Relaxed structures: F-43m ZnSe(110) on P42/mnm ZnF2(110)

3 cells of ZnSe(110) on 3 of ZnF2(110), with [1-1-2] along [1-10]; the film is strained by −3.9% and −4.2% in the plane and +3.4% along its normal. The learned potential PET-MAD placed the film on the substrate, for up to three pairs of terminations. DFT then relaxed up to 6 Å on each side of the interface, with the rest of the substrate held and the rest of the film rigid, and the same atoms of each slab alone.

The interface (72 F, 30 Se and 66 Zn atoms), relaxed in r2SCAN+rVV10:
168
Lattice="0 6.6227 0 -9.3961 0 0 0 0 53.76" pbc="T T F"
F -9.395 6.622 7.001
F -6.263 6.622 7.001
F -3.131 6.622 7.001
Zn -7.828 0.003 8.138
Zn -4.696 0.003 8.138
Zn -1.564 0.003 8.138
F -7.826 2.089 8.157
F -4.694 2.089 8.157
F -1.562 2.089 8.157
F -7.828 4.542 8.169
F -4.696 4.542 8.169
F -1.564 4.542 8.169
Zn -9.392 3.315 8.372
Zn -6.26 3.315 8.372
Zn -3.128 3.315 8.372
F -6.264 0.009 9.572
F -3.132 0.009 9.572
F 0 0.009 9.572
F -6.263 3.308 10.336
F -3.131 3.308 10.336
F 0.001 3.308 10.336
Zn -9.395 -0.001 11.569
Zn -6.263 -0.001 11.569
Zn -3.131 -0.001 11.569
F -7.828 1.308 11.617
F -4.696 1.308 11.617
F -1.564 1.308 11.617
F -7.828 5.313 11.614
F -4.696 5.313 11.614
F -1.564 5.313 11.614
Zn -7.829 3.31 11.65
Zn -4.697 3.31 11.65
Zn -1.565 3.31 11.65
F -6.264 3.311 12.916
F -3.132 3.311 12.916
F 0 3.311 12.916
F -6.264 0 13.615
F -3.132 0 13.615
F 0 0 13.615
Zn -7.83 0 14.921
Zn -4.698 0 14.921
Zn -1.566 0 14.921
F -7.83 2.005 14.921
F -4.698 2.005 14.921
F -1.566 2.005 14.921
Zn -6.264 3.311 14.921
Zn -3.132 3.311 14.921
Zn 0 3.311 14.921
F -7.83 4.617 14.921
F -4.698 4.617 14.921
F -1.566 4.617 14.921
F -6.264 0 16.227
F -3.132 0 16.227
F 0 0 16.227
F -6.264 3.311 16.927
F -3.132 3.311 16.927
F 0 3.311 16.927
Zn -6.264 0 18.233
Zn -3.132 0 18.233
Zn 0 0 18.233
F -7.83 1.306 18.233
F -4.698 1.306 18.233
F -1.566 1.306 18.233
Zn -7.83 3.311 18.233
Zn -4.698 3.311 18.233
Zn -1.566 3.311 18.233
F -7.83 5.317 18.233
F -4.698 5.317 18.233
F -1.566 5.317 18.233
F -6.264 3.311 19.539
F -3.132 3.311 19.539
F 0 3.311 19.539
F -6.264 0 20.238
F -3.132 0 20.238
F 0 0 20.238
Zn -4.723 0.014 21.545
Zn -1.569 0.005 21.489
F -7.82 2.006 21.528
F -4.703 2.026 21.532
F -1.57 2.011 21.521
Zn -9.394 3.306 21.544
Zn -7.803 0.001 21.554
Zn -6.266 3.308 21.583
Zn -3.131 3.318 21.552
F -7.814 4.614 21.569
F -4.708 4.625 21.594
F -1.571 4.618 21.558
F -3.139 0.071 22.799
F -0.01 6.593 22.791
F -6.251 0.073 22.881
F -9.394 3.224 23.53
F -6.266 3.233 23.631
F -3.114 3.273 23.563
F -7.725 5.364 24.657
Zn -0.01 6.401 24.739
Zn -3.155 0.06 24.762
F -1.739 5.324 24.757
F -4.742 1.24 24.886
F -1.438 1.161 24.896
Zn -4.659 3.306 24.895
Zn -1.507 3.259 24.896
F -4.673 5.331 24.915
Zn -6.3 0.051 24.994
F -7.956 1.28 24.97
Zn -7.832 3.304 24.957
F -9.38 4.045 25.917
F -3.072 2.687 26.019
F -6.202 3.38 26.25
Se -6.622 6.577 27.635
Se -0.29 2.056 27.828
Se -3.358 4.827 27.868
Zn -5.702 4.395 28.016
Zn -2.567 2.616 28.15
Zn -8.862 6.591 28.423
Zn -5.868 0.984 29.798
Se -3.489 1.242 29.947
Zn -9.035 3.039 29.919
Se -6.631 3.263 29.929
Zn -2.793 5.571 30.043
Se -0.387 5.328 30.145
Zn -5.916 4.3 32.024
Se -6.575 6.616 31.964
Se -0.364 2.136 32.064
Zn -2.77 2.159 32.07
Se -3.518 4.436 32.06
Zn -8.961 6.505 32.094
Zn -5.889 1.007 34.114
Se -3.499 1.071 34.115
Zn -9.021 3.214 34.114
Se -6.631 3.279 34.115
Zn -2.757 5.422 34.114
Se -0.367 5.486 34.115
Zn -2.757 2.111 36.177
Se -0.367 2.175 36.178
Zn -5.889 4.318 36.177
Se -3.499 4.383 36.178
Zn -9.021 6.526 36.177
Se -6.631 6.59 36.178
Zn -5.889 1.007 38.24
Se -3.499 1.071 38.24
Zn -9.021 3.214 38.24
Se -6.631 3.279 38.24
Zn -2.757 5.422 38.24
Se -0.367 5.486 38.24
Zn -2.757 2.111 40.302
Se -0.367 2.175 40.303
Zn -5.889 4.318 40.302
Se -3.499 4.383 40.303
Zn -9.021 6.526 40.302
Se -6.631 6.59 40.303
Zn -5.874 1.023 42.325
Zn -9.006 3.231 42.325
Zn -2.742 5.438 42.325
Se -3.48 1.093 42.393
Se -6.612 3.301 42.393
Se -0.348 5.508 42.393
Se -0.371 2.172 44.371
Se -3.503 4.38 44.371
Se -6.635 6.587 44.371
Zn -2.772 2.093 44.533
Zn -5.904 4.3 44.533
Zn -9.037 6.508 44.533
Zn -5.649 1.348 46.011
Zn -8.781 3.556 46.011
Zn -2.517 5.763 46.011
Se -3.411 1.197 46.692
Se -6.543 3.404 46.692
Se -0.279 5.612 46.692

The strained slab of F-43m ZnSe(110) alone (30 Se and 30 Zn atoms), relaxed in r2SCAN+rVV10:
60
Lattice="0 6.6227 0 -9.3961 0 0 0 0 32" pbc="T T F"
Se -6.549 0.1 6.516
Se -0.284 2.308 6.516
Se -3.417 4.515 6.516
Zn -8.786 0.253 7.196
Zn -2.521 2.461 7.197
Zn -5.653 4.668 7.196
Zn -5.91 0.995 8.676
Zn -9.042 3.203 8.676
Zn -2.778 5.411 8.676
Se -3.508 1.075 8.837
Se -6.64 3.282 8.836
Se -0.376 5.49 8.836
Se -0.354 2.202 10.817
Se -3.486 4.41 10.817
Se -6.618 6.617 10.817
Zn -2.748 2.132 10.884
Zn -5.88 4.34 10.883
Zn -9.012 6.547 10.884
Zn -5.897 1.011 12.906
Se -3.506 1.075 12.907
Zn -9.029 3.218 12.906
Se -6.638 3.283 12.907
Zn -2.765 5.426 12.906
Se -0.374 5.49 12.907
Zn -2.765 2.115 14.969
Se -0.374 2.179 14.97
Zn -5.897 4.322 14.969
Se -3.506 4.387 14.97
Zn -9.029 6.53 14.969
Se -6.638 6.594 14.97
Zn -5.897 1.011 17.032
Se -3.506 1.075 17.033
Zn -9.029 3.218 17.032
Se -6.638 3.283 17.033
Zn -2.765 5.426 17.032
Se -0.374 5.49 17.033
Zn -2.765 2.115 19.095
Se -0.374 2.179 19.095
Zn -5.897 4.322 19.095
Se -3.506 4.387 19.095
Zn -9.029 6.53 19.095
Se -6.638 6.594 19.095
Zn -5.881 1.027 21.117
Zn -9.013 3.235 21.117
Zn -2.749 5.442 21.117
Se -3.487 1.097 21.185
Se -6.619 3.305 21.185
Se -0.355 5.512 21.185
Se -0.378 2.176 23.164
Se -3.51 4.384 23.164
Se -6.642 6.591 23.164
Zn -2.78 2.097 23.325
Zn -5.912 4.304 23.325
Zn -9.044 6.512 23.325
Zn -5.657 1.352 24.803
Zn -8.789 3.56 24.803
Zn -2.525 5.767 24.803
Se -3.419 1.201 25.484
Se -6.551 3.408 25.484
Se -0.286 5.616 25.484
